Relaxed structures: Cs2Lu2Bi2S

In Cs2Lu2Bi2S, every Lu atom was replaced by Sc, In, La or Er. Each began in the structure of Cs2Lu2Bi2S, and the atoms and the lattice relaxed within its symmetry.

Cs2Sc2Bi2S (I4/mmm), relaxed in PBEsol (VASP):
{"group": "I4/mmm", "cell": {"a": 4.946, "c": 19.481}, "sites": [["Bi", "4e", 0, 0, 0.3999], ["Cs", "4e", 0, 0, 0.1789], ["S", "2a", 0, 0, 0], ["Sc", "4c", 0, 0.5, 0]]}

Cs2In2Bi2S (I4/mmm), unstable to distortion according to a learned potential, relaxed in PBEsol (VASP):
{"group": "I4/mmm", "cell": {"a": 5.436, "c": 18.198}, "sites": [["Bi", "4e", 0, 0, 0.4098], ["Cs", "4e", 0, 0, 0.1736], ["In", "4c", 0, 0.5, 0], ["S", "2a", 0, 0, 0]]}

Cs2La2Bi2S (I4/mmm), relaxed in PBEsol (VASP):
{"group": "I4/mmm", "cell": {"a": 5.549, "c": 19.204}, "sites": [["Bi", "4e", 0, 0, 0.3935], ["Cs", "4e", 0, 0, 0.1838], ["La", "4c", 0, 0.5, 0], ["S", "2a", 0, 0, 0]]}

Cs2La2Bi2S (I4/mmm), held on the lattice of Cs2Lu2Bi2S, relaxed in r2SCAN (VASP):
{"group": "I4/mmm", "cell": {"a": 5.179, "c": 19.835}, "sites": [["Bi", "4e", 0, 0, 0.3884], ["Cs", "4e", 0, 0, 0.1874], ["La", "4c", 0, 0.5, 0], ["S", "2a", 0, 0, 0]]}

Cs2La2Bi2S (I4/mmm), held on the lattice of Cs2Lu2Bi2S, relaxed in PBEsol (VASP):
{"group": "I4/mmm", "cell": {"a": 5.118, "c": 19.454}, "sites": [["Bi", "4e", 0, 0, 0.3875], ["Cs", "4e", 0, 0, 0.1871], ["La", "4c", 0, 0.5, 0], ["S", "2a", 0, 0, 0]]}
